Relaxed structures from a DFT study of these cases:
- the reaction HfCl4 → HfCl3* + Cl* at a full inhibitor layer of butylphosphonic acid (bound by BuPO3H2 + OH* → PC4H10O3* + H2O; 3.3 per nm²), less one molecule per cell, on amorphous HfO2 with 6.7 OH per nm²
- HfCl4 adsorbed on a full inhibitor layer of butylphosphonic acid (bound by BuPO3H2 + OH* → PC4H10O3* + H2O; 3.3 per nm²), less one molecule per cell, on amorphous HfO2 with 6.7 OH per nm²
- the reaction O-H* + HfCl4 → O-HfCl3* + HCl at a full inhibitor layer of butylphosphonic acid (bound by BuPO3H2 + OH* → PC4H10O3* + H2O; 3.3 per nm²), less one molecule per cell, on amorphous HfO2 with 6.7 OH per nm²
- the reaction [C4H9O3P]H* + HfCl4 → [C4H9O3P]HfCl3* + HCl at a full inhibitor layer of butylphosphonic acid (bound by BuPO3H2 + OH* → PC4H10O3* + H2O; 3.3 per nm²), less one molecule per cell, on amorphous HfO2 with 6.7 OH per nm²
- the reaction HfCl4 → HfCl3* + Cl* at a full inhibitor layer of butylphosphonic acid (bound by BuPO3H2 + OH* → PC4H10O3* + H2O; 3.3 per nm²) on amorphous HfO2 with 6.7 OH per nm²
- the reaction [C4H10O3P]H* + HfCl4 → [C4H10O3P]HfCl3* + HCl at a full inhibitor layer of butylphosphonic acid (bound by BuPO3H2 + OH* → PC4H10O3* + H2O; 3.3 per nm²) on amorphous HfO2 with 6.7 OH per nm²
- HfCl4 adsorbed on a full inhibitor layer of butylphosphonic acid (bound by BuPO3H2 + OH* → PC4H10O3* + H2O; 3.3 per nm²) on amorphous HfO2 with 6.7 OH per nm²
- the reaction O-H* + HfCl4 → O-HfCl3* + HCl at a full inhibitor layer of butylphosphonic acid (bound by BuPO3H2 + OH* → PC4H10O3* + H2O; 3.3 per nm²) on amorphous HfO2 with 6.7 OH per nm²

They can include metastable forms and reference structures, such as a clean host or a free molecule. Learned potentials proposed many of the starting structures, and made any amorphous part.

A slab (C16Cl4H50Hf29O71P4), relaxed in r2SCAN+rVV10 with the first 49 atoms held:
174
Lattice="11.0452 0 0 -0.3012 10.8186 0 0 0 32.5" pbc="T T F"
H 3.936 6.808 6
O 4.147 7.473 6.655
H 0.503 1.544 7.021
H 2.618 3.776 7.005
O 1.034 0.885 7.479
O 1.971 3.436 7.627
H 6.892 8.544 7.691
O 1.544 9.102 7.869
O 9.528 8.735 8.066
Hf 3.057 7.979 8.209
H 4.377 10.627 8.22
O 2.018 6.307 8.3
O 4.565 9.685 8.312
O 6.901 8.257 8.61
Hf -0.088 9.996 8.559
O 10.165 4.413 8.75
Hf 2.333 1.742 8.914
O 4.261 1.958 8.916
Hf 1.026 4.792 8.981
H 6.879 6.044 8.958
O 9.872 0.572 9.287
O 6.962 5.309 9.578
O 7.571 2.533 9.751
Hf 8.725 8.243 9.782
O 1.72 0.124 9.932
Hf 5.617 9.168 10.042
O 1.548 3.061 10.13
Hf 8.717 4.309 10.109
O 3.958 7.954 10.117
Hf 5.618 2.347 10.356
O 9.403 6.454 10.389
O 10.53 9.066 10.431
O 5.564 0.263 10.567
Hf 8.797 1.012 10.78
O 7.66 9.826 10.836
O 0.983 5.385 10.872
O 5.046 4.194 10.951
O 6.887 7.56 10.973
O 9.74 2.813 11.216
Hf 6.206 5.764 11.69
O 1.466 8.172 11.661
Hf 0.733 10.249 11.7
Hf -0.152 6.857 11.828
Hf 0.517 3.438 11.92
O 7.726 4.499 11.956
O 4.279 2.079 12.061
O 6.846 1.814 12.203
Hf 3.387 7.977 12.179
O 5.192 9.052 12.168
O 9.915 0.17 12.273
O 0.957 1.451 12.315
O 4.216 6.092 12.394
O 2.808 10.124 12.549
O 10.347 5.024 12.645
Hf 5.189 0.299 12.661
Hf 7.38 8.72 12.746
Hf 4.019 4.001 12.753
O 9.4 8.087 12.751
O 2.14 3.763 13.184
O 6.772 6.861 13.403
O 6.673 10.459 13.558
Hf 7.434 3.058 13.679
O 0.426 9.869 13.675
O 0.398 6.871 13.91
Hf 10.764 1.05 13.983
O 5.596 4.013 14.008
O -0.034 3.113 14.215
O 3.115 8.043 14.244
O 8.815 1.716 14.32
O 4.3 0.344 14.495
O 8.222 4.791 14.558
Hf 10.238 5.057 14.681
Hf 10.158 8.545 14.693
Hf 2.204 10.085 14.679
O 7.95 8.699 14.807
H 4.802 6.919 14.94
O 1.614 1.131 14.983
O 3.3 5.062 15.075
O 6.515 1.8 15.237
Hf 7.939 0.07 15.292
Hf 1.862 3.27 15.267
Hf 7.442 6.636 15.32
O 9.652 10.464 15.327
Hf 1.936 6.832 15.389
O 5.363 6.503 15.612
O 0.927 5.094 15.726
O 9.52 6.8 15.664
O 0.956 8.6 15.778
O 3.771 2.728 15.926
Hf 4.928 4.462 16.076
Hf 4.929 1.055 16.243
O 5.898 10.211 16.365
O 9.716 4.085 16.733
H 7.745 4.411 16.683
O 6.952 4.98 16.729
O 3.052 10.284 16.658
H 5.954 9.357 16.819
O 0.885 2.88 17.051
O 7.348 7.787 17.18
O 2.58 6.885 17.346
H 9.775 7.142 17.374
H 6.733 2.68 17.602
H 0.545 10.496 17.572
O 5.766 2.646 17.671
P 10.76 3.611 17.746
Cl 8.282 0.695 17.788
O 4.308 5.152 17.93
H 0.599 5.749 18.216
P 2.787 10.494 18.188
O 4.04 0.962 18.33
H 7.177 5.53 18.291
P 3.688 6.504 18.328
O 9.578 7.467 18.289
O 4.799 7.599 18.308
H 1.255 1.158 18.41
H 9.555 1.931 18.432
C 1.366 0.073 18.452
P 8.014 7.475 18.503
H 4.321 8.453 18.624
O 10.142 2.639 18.804
C 0.402 4.865 18.821
O 7.535 6.087 19.035
H 1.38 4.449 19.086
O 3.269 9.4 19.066
Hf 5.212 2.113 19.647
H 8.08 9.577 19.576
H 0.622 9.22 19.742
C 0.476 10.306 19.736
H 10.438 10.476 19.706
C 7.714 8.584 19.847
H 9.58 5.181 19.887
H 6.625 8.651 19.935
C 3.089 6.469 20.013
C 10.653 5.217 20.089
H 2.428 7.335 20.114
H 2.495 5.572 20.172
H -0.169 6.259 20.34
Cl 7.036 3.395 20.398
Cl 3.402 3.101 20.704
H 4.967 5.754 20.831
Cl 5.706 0.222 20.906
H 4.747 7.493 20.943
C 1.351 0.102 21.005
H 1.148 1.178 21.001
C 4.226 6.535 21.039
H 2.14 10.806 21.006
H 10.742 3.301 21.071
H 9.424 8.1 21.08
C 8.332 8.084 21.161
C -0.084 4.346 21.302
H 8.043 7.042 21.331
H 0.987 4.4 21.528
H 8.176 9.972 22.189
H 9.088 4.709 22.327
H 0.691 9.215 22.293
C 0.476 10.288 22.263
H 10.437 10.411 22.303
H 6.799 8.921 22.408
C 7.893 8.927 22.352
C 10.161 4.79 22.519
C 3.711 6.382 22.465
H 3.155 5.443 22.55
H 2.998 7.187 22.678
H 10.376 5.833 22.772
H 0.897 10.737 23.165
H 5.554 5.593 23.287
H 10.391 4.18 23.395
H 5.395 7.346 23.437
C 4.844 6.402 23.483
H 9.572 8.426 23.631
C 8.48 8.414 23.659
H 8.166 7.384 23.849
H 4.472 6.284 24.502
H 8.161 9.024 24.506

A slab (C16H50Hf28O71P4), relaxed in r2SCAN+rVV10 with the first 49 atoms held:
169
Lattice="11.0452 0 0 -0.3012 10.8186 0 0 0 32.5" pbc="T T F"
H 3.936 6.808 6
O 4.147 7.473 6.655
H 0.503 1.544 7.021
H 2.618 3.776 7.005
O 1.034 0.885 7.479
O 1.971 3.436 7.627
H 6.892 8.544 7.691
O 1.544 9.102 7.869
O 9.528 8.735 8.066
Hf 3.057 7.979 8.209
H 4.377 10.627 8.22
O 2.018 6.307 8.3
O 4.565 9.685 8.312
O 6.901 8.257 8.61
Hf -0.088 9.996 8.559
O 10.165 4.413 8.75
Hf 2.333 1.742 8.914
O 4.261 1.958 8.916
Hf 1.026 4.792 8.981
H 6.879 6.044 8.958
O 9.872 0.572 9.287
O 6.962 5.309 9.578
O 7.571 2.533 9.751
Hf 8.725 8.243 9.782
O 1.72 0.124 9.932
Hf 5.617 9.168 10.042
O 1.548 3.061 10.13
Hf 8.717 4.309 10.109
O 3.958 7.954 10.117
Hf 5.618 2.347 10.356
O 9.403 6.454 10.389
O 10.53 9.066 10.431
O 5.564 0.263 10.567
Hf 8.797 1.012 10.78
O 7.66 9.826 10.836
O 0.983 5.385 10.872
O 5.046 4.194 10.951
O 6.887 7.56 10.973
O 9.74 2.813 11.216
Hf 6.206 5.764 11.69
O 1.466 8.172 11.661
Hf 0.733 10.249 11.7
Hf -0.152 6.857 11.828
Hf 0.517 3.438 11.92
O 7.726 4.499 11.956
O 4.279 2.079 12.061
O 6.846 1.814 12.203
Hf 3.387 7.977 12.179
O 5.192 9.052 12.168
O 9.943 0.152 12.263
O 0.98 1.452 12.307
O 4.204 6.093 12.372
O 10.346 5.021 12.643
O 2.819 10.145 12.57
Hf 5.151 0.301 12.671
Hf 7.389 8.703 12.734
Hf 4.017 4.005 12.761
O 9.402 8.083 12.761
O 2.131 3.771 13.183
O 6.746 6.88 13.404
O 6.684 10.455 13.516
Hf 7.437 3.084 13.654
O 0.442 9.876 13.691
O 0.378 6.87 13.922
Hf 10.813 1.049 13.954
O 5.615 4.077 13.972
O 8.868 1.746 14.226
O -0.01 3.111 14.197
O 3.095 8.037 14.237
O 8.197 4.859 14.52
O 4.404 0.265 14.558
Hf 10.212 5.058 14.675
Hf 10.176 8.557 14.709
Hf 2.259 10.085 14.727
O 7.956 8.734 14.811
O 1.624 1.116 15.014
H 4.768 6.971 15.002
O 3.259 5.093 15.057
Hf 7.925 0.154 15.157
O 6.576 1.813 15.162
Hf 1.856 3.305 15.256
Hf 7.424 6.664 15.322
Hf 1.925 6.808 15.387
O 9.659 10.514 15.394
O 3.772 2.723 15.699
O 5.347 6.551 15.656
O 9.513 6.809 15.684
O 0.881 5.083 15.775
O 0.951 8.609 15.787
Hf 4.945 4.464 16.055
Hf 4.96 1.153 16.336
O 9.586 3.91 16.521
H 7.619 4.39 16.729
O 6.939 5.086 16.734
O 3.226 10.181 16.674
O 6.304 10.578 16.729
H 10.146 0.81 16.751
O 0.785 2.802 17.069
H 6.268 9.678 17.089
O 7.342 7.801 17.25
O 9.668 1.491 17.283
O 2.577 6.952 17.322
H 9.724 6.953 17.326
O 5.713 2.864 17.364
P 10.348 2.938 17.4
O 4.099 4.99 17.855
H 0.811 9.858 17.91
H 1.283 0.797 17.978
H 5.279 2.925 18.224
P 3.028 10.483 18.219
O 4.102 1.005 18.287
O 9.562 7.162 18.293
H 7.045 5.542 18.371
P 3.402 6.243 18.394
P 8.022 7.39 18.536
C 1.266 10.683 18.472
H 7.927 3.187 18.735
O 4.473 7.192 18.969
H 4.12 8.19 19.027
C 10.067 3.387 19.109
O 7.405 6.079 19.131
O 3.576 9.445 19.146
H 10.295 4.456 19.166
H 1.568 5.039 19.255
H 8.279 9.546 19.415
H 8.852 0.973 19.562
H 6.397 1.359 19.649
C 8.625 3.107 19.576
H 10.79 2.86 19.74
C 2.306 5.714 19.703
C 7.914 8.6 19.829
C 0.817 10.659 19.931
H 1.767 6.604 20.048
H -0.273 10.783 19.958
H 6.85 8.727 20.056
C 8.453 1.741 20.23
H 1.652 1.891 20.327
H 8.327 3.885 20.283
H 1.031 9.673 20.358
H 3.541 4.131 20.484
C 6.998 1.437 20.557
C 1.764 0.91 20.806
H 9.763 8.053 20.793
H 2.842 0.73 20.862
C 3.053 5.04 20.853
H 6.895 0.493 21.096
H 9.062 1.71 21.142
C 8.715 8.202 21.073
H 6.563 2.223 21.181
H 3.852 5.703 21.2
H 8.349 7.24 21.447
H 1.373 3.985 21.691
H 8.982 10.208 21.788
C 2.146 4.687 22.025
C 1.164 0.928 22.205
H 0.093 1.144 22.169
C 8.634 9.247 22.178
H 1.619 5.588 22.358
H 7.587 9.391 22.466
H 0.983 10.774 22.689
H 1.634 1.675 22.843
H 3.469 3.193 22.87
H 10.508 8.716 23.125
C 2.929 4.089 23.186
C 9.458 8.854 23.395
H 3.668 4.801 23.561
H 9.101 7.914 23.824
H 2.278 3.815 24.017
H 9.413 9.616 24.174

A slab (C16H50Hf28O71P4), relaxed in r2SCAN+rVV10 with the first 49 atoms held:
169
Lattice="11.0452 0 0 -0.3012 10.8186 0 0 0 32.5" pbc="T T F"
H 3.936 6.808 6
O 4.147 7.473 6.655
H 0.503 1.544 7.021
H 2.618 3.776 7.005
O 1.034 0.885 7.479
O 1.971 3.436 7.627
H 6.892 8.544 7.691
O 1.544 9.102 7.869
O 9.528 8.735 8.066
Hf 3.057 7.979 8.209
H 4.377 10.627 8.22
O 2.018 6.307 8.3
O 4.565 9.685 8.312
O 6.901 8.257 8.61
Hf -0.088 9.996 8.559
O 10.165 4.413 8.75
Hf 2.333 1.742 8.914
O 4.261 1.958 8.916
Hf 1.026 4.792 8.981
H 6.879 6.044 8.958
O 9.872 0.572 9.287
O 6.962 5.309 9.578
O 7.571 2.533 9.751
Hf 8.725 8.243 9.782
O 1.72 0.124 9.932
Hf 5.617 9.168 10.042
O 1.548 3.061 10.13
Hf 8.717 4.309 10.109
O 3.958 7.954 10.117
Hf 5.618 2.347 10.356
O 9.403 6.454 10.389
O 10.53 9.066 10.431
O 5.564 0.263 10.567
Hf 8.797 1.012 10.78
O 7.66 9.826 10.836
O 0.983 5.385 10.872
O 5.046 4.194 10.951
O 6.887 7.56 10.973
O 9.74 2.813 11.216
Hf 6.206 5.764 11.69
O 1.466 8.172 11.661
Hf 0.733 10.249 11.7
Hf -0.152 6.857 11.828
Hf 0.517 3.438 11.92
O 7.726 4.499 11.956
O 4.279 2.079 12.061
O 6.846 1.814 12.203
Hf 3.387 7.977 12.179
O 5.192 9.052 12.168
O 9.943 0.151 12.264
O 0.979 1.452 12.303
O 4.204 6.095 12.371
O 10.352 5.022 12.644
O 2.816 10.147 12.567
Hf 5.146 0.301 12.669
Hf 7.387 8.691 12.738
Hf 4.019 4.009 12.766
O 9.402 8.08 12.762
O 2.133 3.763 13.179
O 6.744 6.871 13.412
O 6.688 10.451 13.497
Hf 7.435 3.088 13.655
O 0.439 9.877 13.691
Hf 10.816 1.054 13.949
O 0.372 6.87 13.927
O 5.615 4.075 13.981
O 8.873 1.751 14.223
O -0.006 3.115 14.197
O 3.093 8.044 14.236
O 8.214 4.865 14.504
O 4.403 0.257 14.557
Hf 10.219 5.053 14.676
Hf 10.177 8.558 14.705
Hf 2.254 10.09 14.731
O 7.961 8.733 14.819
O 1.622 1.12 15.008
O 3.258 5.096 15.035
H 4.756 6.995 15.008
Hf 7.924 0.148 15.133
O 6.581 1.802 15.153
Hf 1.866 3.312 15.253
Hf 7.413 6.634 15.338
Hf 1.929 6.81 15.385
O 9.661 10.519 15.401
O 3.772 2.723 15.713
O 5.328 6.577 15.669
O 9.511 6.807 15.705
O 0.886 5.087 15.785
O 0.946 8.61 15.789
Hf 4.943 4.483 16.077
Hf 4.971 1.16 16.329
O 9.59 3.889 16.513
H 10.131 0.799 16.697
O 6.891 5.091 16.684
O 3.193 10.209 16.683
O 6.287 10.539 16.672
H 7.552 4.396 16.82
H 6.22 9.629 16.997
O 0.795 2.796 17.06
H 9.73 7.009 17.2
O 9.694 1.462 17.293
O 2.594 6.966 17.315
O 7.312 7.769 17.288
O 5.736 2.864 17.354
P 10.355 2.916 17.383
O 3.993 4.921 17.857
H 1.364 0.878 18.055
H 0.802 9.951 18.141
H 5.322 2.921 18.223
O 9.659 7.305 18.184
P 3.074 10.477 18.238
O 4.225 0.952 18.314
H 8.697 10.102 18.268
P 3.311 6.172 18.406
P 8.217 7.828 18.48
C 1.345 10.789 18.595
H 7.936 3.414 18.897
C 10.091 3.345 19.099
H 1.381 5.011 19.057
O 4.36 7.059 19.11
H 4.076 8.063 19.099
O 3.587 9.389 19.123
C 8.342 9.494 19.105
H 10.278 4.422 19.162
H 7.171 0.238 19.333
H 6.16 9.474 19.285
H 0.925 7.461 19.501
H 8.55 1.934 19.604
C 8.679 3.021 19.597
C 2.087 5.649 19.601
O 7.626 6.919 19.637
H 10.854 2.838 19.697
C 7.016 10.03 19.679
H 9.14 9.524 19.854
C 1.341 0.082 20.09
H 0.264 0.256 20.218
H 1.892 2.153 20.332
H 2.592 5.017 20.339
C 1.377 6.826 20.27
H 8.257 6.763 20.351
H 1.263 9.944 20.572
H 3.185 1.032 20.668
H 10.606 5.772 20.709
C 2.112 1.188 20.806
H 2.113 7.446 20.792
C 8.396 3.57 20.993
H 8.455 4.664 20.968
C 0.298 6.376 21.248
H 10.212 8.224 21.19
C 6.962 9.992 21.201
H 7.36 3.332 21.254
H 4.802 10.008 21.321
H 5.835 0.785 21.423
H 7.086 8.959 21.546
H 7.81 10.558 21.606
C 5.651 10.56 21.729
H 10.366 3.33 21.888
C 10.646 7.545 21.93
H 0.736 5.713 22.003
H 9.301 1.939 22.093
C 9.331 3.032 22.067
C 1.792 1.236 22.293
H 0.722 1.376 22.466
H 0.305 8.135 22.521
H 9.849 7.213 22.601
H 2.085 0.302 22.779
H 2.32 2.05 22.794
H 5.605 10.519 22.819
H 9.053 3.397 23.057

A slab (C16Cl4H50Hf29O71P4), relaxed in r2SCAN+rVV10 with the first 49 atoms held:
174
Lattice="11.0452 0 0 -0.3012 10.8186 0 0 0 32.5" pbc="T T F"
H 3.936 6.808 6
O 4.147 7.473 6.655
H 0.503 1.544 7.021
H 2.618 3.776 7.005
O 1.034 0.885 7.479
O 1.971 3.436 7.627
H 6.892 8.544 7.691
O 1.544 9.102 7.869
O 9.528 8.735 8.066
Hf 3.057 7.979 8.209
H 4.377 10.627 8.22
O 2.018 6.307 8.3
O 4.565 9.685 8.312
O 6.901 8.257 8.61
Hf -0.088 9.996 8.559
O 10.165 4.413 8.75
Hf 2.333 1.742 8.914
O 4.261 1.958 8.916
Hf 1.026 4.792 8.981
H 6.879 6.044 8.958
O 9.872 0.572 9.287
O 6.962 5.309 9.578
O 7.571 2.533 9.751
Hf 8.725 8.243 9.782
O 1.72 0.124 9.932
Hf 5.617 9.168 10.042
O 1.548 3.061 10.13
Hf 8.717 4.309 10.109
O 3.958 7.954 10.117
Hf 5.618 2.347 10.356
O 9.403 6.454 10.389
O 10.53 9.066 10.431
O 5.564 0.263 10.567
Hf 8.797 1.012 10.78
O 7.66 9.826 10.836
O 0.983 5.385 10.872
O 5.046 4.194 10.951
O 6.887 7.56 10.973
O 9.74 2.813 11.216
Hf 6.206 5.764 11.69
O 1.466 8.172 11.661
Hf 0.733 10.249 11.7
Hf -0.152 6.857 11.828
Hf 0.517 3.438 11.92
O 7.726 4.499 11.956
O 4.279 2.079 12.061
O 6.846 1.814 12.203
Hf 3.387 7.977 12.179
O 5.192 9.052 12.168
O 9.93 0.148 12.271
O 0.962 1.447 12.289
O 4.21 6.1 12.361
O 2.81 10.158 12.568
Hf 5.156 0.304 12.675
O 10.353 5.027 12.66
Hf 7.395 8.684 12.736
Hf 4.018 4.018 12.773
O 9.408 8.076 12.772
O 2.134 3.732 13.15
O 6.763 6.861 13.42
O 6.706 10.444 13.487
Hf 7.458 3.092 13.643
O 0.433 9.868 13.689
Hf 10.813 1.052 13.945
O 0.384 6.872 13.93
O 5.636 4.074 13.977
O 8.879 1.751 14.237
O -0.003 3.118 14.199
O 3.112 8.055 14.229
O 4.43 0.193 14.581
O 8.22 4.842 14.554
Hf 10.23 5.053 14.701
Hf 10.18 8.543 14.725
Hf 2.241 10.102 14.717
O 7.964 8.73 14.827
O 1.642 1.128 14.946
O 3.277 5.087 14.922
H 4.76 7.031 15.008
Hf 7.941 0.125 15.129
O 6.579 1.772 15.105
Hf 1.884 3.302 15.226
Hf 7.426 6.649 15.36
Hf 1.95 6.818 15.351
O 9.675 10.514 15.407
O 3.798 2.706 15.652
O 5.325 6.588 15.66
O 9.515 6.8 15.71
O 0.928 5.092 15.792
O 0.967 8.608 15.788
Hf 4.939 4.498 16.024
Hf 5.026 1.191 16.298
O 9.662 3.919 16.587
H 10.124 0.8 16.728
O 6.849 5.148 16.734
O 3.025 10.39 16.729
O 6.308 10.539 16.671
H 7.476 4.439 16.933
O 0.846 2.725 16.995
H 6.313 9.654 17.07
O 2.764 7.06 17.231
O 9.704 1.477 17.316
O 5.766 2.909 17.266
O 7.344 7.794 17.324
P 10.429 2.902 17.403
H 9.533 6.471 17.423
O 3.732 4.787 17.7
H 5.566 3.036 18.204
P 3.217 6.088 18.309
H 9.529 9.407 18.341
P 3.114 10.619 18.25
O 4.456 0.905 18.375
O 9.26 6.484 18.378
H 1.503 1.134 18.461
P 8.11 7.543 18.604
H 0.861 10.231 18.667
H 1.016 5.519 18.769
H 8.087 0.05 18.876
O 3.581 9.28 18.883
C 1.841 0.222 18.961
C 10.38 3.266 19.144
H 8.348 3.958 19.216
O 4.358 6.701 19.167
C 8.904 9.044 19.165
H 10.854 4.24 19.269
C 1.85 5.809 19.412
H -0.013 2.531 19.625
H 1.134 7.839 19.585
H 8.552 2.302 19.743
H 4.082 9.286 19.735
C 7.928 10.125 19.662
C 9.002 3.295 19.786
O 7.274 7.012 19.786
H 6.947 9.69 19.863
H 9.594 8.734 19.958
H 2.101 4.962 20.06
C 1.505 7.047 20.245
Cl 5.807 4.119 20.3
C 1.895 0.388 20.487
H 2.257 2.508 20.491
H 3.71 1.555 20.603
H 9.708 0.428 20.736
Hf 5.523 6.467 20.705
H 2.413 7.434 20.713
H 0.865 0.459 20.857
H 10.545 6.625 20.905
H 2.012 10.302 20.944
C 8.419 10.812 20.934
C 2.679 1.61 20.959
H 8.055 0.832 21.157
C 9.073 3.806 21.228
H 9.244 4.887 21.183
C 0.494 6.758 21.35
Cl 5.082 8.816 21.42
H 0.111 3.381 21.725
H 8.096 3.669 21.695
H 0.749 5.808 21.831
H 0.277 8.837 21.952
H 9.08 9.012 21.967
C 10.152 3.18 22.103
H 10.036 2.096 22.175
C 8.48 9.906 22.155
H 8.358 6.801 22.285
C 0.492 7.863 22.398
H 7.48 9.586 22.448
C 2.669 1.748 22.474
Cl 4.031 5.846 22.498
H 3.207 2.643 22.788
H 3.149 0.885 22.943
H 1.65 1.812 22.863
Cl 7.298 6.415 22.907
H 1.474 7.928 22.872
H 8.937 10.417 23.005
H 10.104 3.581 23.118
H 10.801 7.685 23.185

A slab (C16Cl3H49Hf29O71P4), relaxed in r2SCAN+rVV10 with the first 49 atoms held:
172
Lattice="11.0452 0 0 -0.3012 10.8186 0 0 0 32.5" pbc="T T F"
H 3.936 6.808 6
O 4.147 7.473 6.655
H 0.503 1.544 7.021
H 2.618 3.776 7.005
O 1.034 0.885 7.479
O 1.971 3.436 7.627
H 6.892 8.544 7.691
O 1.544 9.102 7.869
O 9.528 8.735 8.066
Hf 3.057 7.979 8.209
H 4.377 10.627 8.22
O 2.018 6.307 8.3
O 4.565 9.685 8.312
O 6.901 8.257 8.61
Hf -0.088 9.996 8.559
O 10.165 4.413 8.75
Hf 2.333 1.742 8.914
O 4.261 1.958 8.916
Hf 1.026 4.792 8.981
H 6.879 6.044 8.958
O 9.872 0.572 9.287
O 6.962 5.309 9.578
O 7.571 2.533 9.751
Hf 8.725 8.243 9.782
O 1.72 0.124 9.932
Hf 5.617 9.168 10.042
O 1.548 3.061 10.13
Hf 8.717 4.309 10.109
O 3.958 7.954 10.117
Hf 5.618 2.347 10.356
O 9.403 6.454 10.389
O 10.53 9.066 10.431
O 5.564 0.263 10.567
Hf 8.797 1.012 10.78
O 7.66 9.826 10.836
O 0.983 5.385 10.872
O 5.046 4.194 10.951
O 6.887 7.56 10.973
O 9.74 2.813 11.216
Hf 6.206 5.764 11.69
O 1.466 8.172 11.661
Hf 0.733 10.249 11.7
Hf -0.152 6.857 11.828
Hf 0.517 3.438 11.92
O 7.726 4.499 11.956
O 4.279 2.079 12.061
O 6.846 1.814 12.203
Hf 3.387 7.977 12.179
O 5.192 9.052 12.168
O 9.935 0.149 12.267
O 0.969 1.447 12.299
O 4.205 6.098 12.361
O 2.812 10.152 12.568
Hf 5.157 0.306 12.669
O 10.356 5.024 12.654
Hf 7.393 8.695 12.735
Hf 4.014 4.016 12.772
O 9.407 8.075 12.768
O 2.13 3.735 13.169
O 6.75 6.873 13.41
O 6.695 10.452 13.502
Hf 7.452 3.096 13.645
O 0.436 9.868 13.688
Hf 10.813 1.05 13.95
O 0.385 6.87 13.934
O 5.63 4.075 13.969
O 8.873 1.744 14.227
O -0.005 3.113 14.203
O 3.105 8.052 14.234
O 8.218 4.858 14.52
O 4.414 0.238 14.563
Hf 10.226 5.056 14.693
Hf 10.18 8.542 14.722
Hf 2.248 10.093 14.707
O 7.964 8.735 14.812
O 1.632 1.117 14.989
O 3.268 5.094 14.955
H 4.752 7.023 15.008
Hf 7.939 0.135 15.143
O 6.585 1.8 15.141
Hf 1.867 3.303 15.247
Hf 7.419 6.651 15.336
Hf 1.951 6.817 15.384
O 9.671 10.509 15.398
O 3.788 2.716 15.657
O 5.324 6.584 15.656
O 9.51 6.801 15.705
O 0.913 5.091 15.801
O 0.965 8.612 15.794
Hf 4.935 4.498 16.037
Hf 5.006 1.194 16.296
O 9.616 3.901 16.527
H 10.119 0.791 16.721
O 6.866 5.129 16.702
O 3.139 10.265 16.693
O 6.281 10.543 16.677
H 7.511 4.426 16.87
O 0.794 2.749 17.041
H 6.259 9.638 17.026
O 9.662 1.464 17.284
O 5.74 2.895 17.324
O 2.735 7.02 17.277
O 7.345 7.825 17.263
P 10.359 2.906 17.392
H 9.513 6.553 17.369
O 3.81 4.796 17.737
H 5.359 2.972 18.208
P 3.069 10.566 18.204
H 1.33 0.866 18.256
O 4.246 0.987 18.34
O 9.253 6.542 18.334
H 0.849 9.925 18.31
P 3.219 6.063 18.369
P 7.991 7.449 18.576
H 1.055 5.269 18.686
C 1.389 10.774 18.747
H 8.039 3.786 18.904
O 3.699 9.324 18.903
H 9.314 9.388 18.894
H 7.132 10.431 19.006
C 10.131 3.304 19.112
H 10.492 4.324 19.258
O 4.284 6.708 19.268
C 1.815 5.638 19.379
H 8.343 2.174 19.513
O 7.067 6.674 19.538
H 0.904 7.589 19.53
C 8.545 8.88 19.489
C 8.678 3.21 19.58
H 10.78 2.639 19.692
H 3.768 9.259 19.877
C 7.433 9.855 19.884
H 2.11 4.807 20.027
C 1.312 6.826 20.203
H 6.541 9.308 20.214
C 1.514 0.024 20.267
H 1.922 2.132 20.436
H 9.04 8.47 20.377
H 0.439 0.085 20.479
H 9.106 0.451 20.719
H 2.161 7.287 20.717
H 1.551 9.906 20.724
H 3.304 1.126 20.773
H 10.383 6.156 20.751
Hf 5.566 6.541 20.832
C 2.223 1.201 20.931
C 8.498 3.76 20.995
H 8.601 4.848 20.958
C 7.855 10.803 21.005
H 7.426 0.797 21.065
Cl 4.757 4.365 21.243
C 0.269 6.444 21.247
H 7.47 3.569 21.313
H 10.785 8.498 21.716
H 10.497 3.461 21.813
H 0.616 5.561 21.794
Cl 4.382 8.433 21.783
C 9.458 3.216 22.045
H 9.386 2.131 22.14
C 0.014 7.575 22.235
C 1.927 1.272 22.422
H 8.7 9.323 22.373
C 7.982 10.145 22.371
H 0.854 1.369 22.606
Cl 7.08 6.59 22.681
H 7.023 9.736 22.694
H 0.914 7.791 22.817
H 2.271 0.367 22.929
H 2.426 2.124 22.885
H 10.254 7.329 22.928
H 9.234 3.651 23.021
H 8.61 0.048 23.121
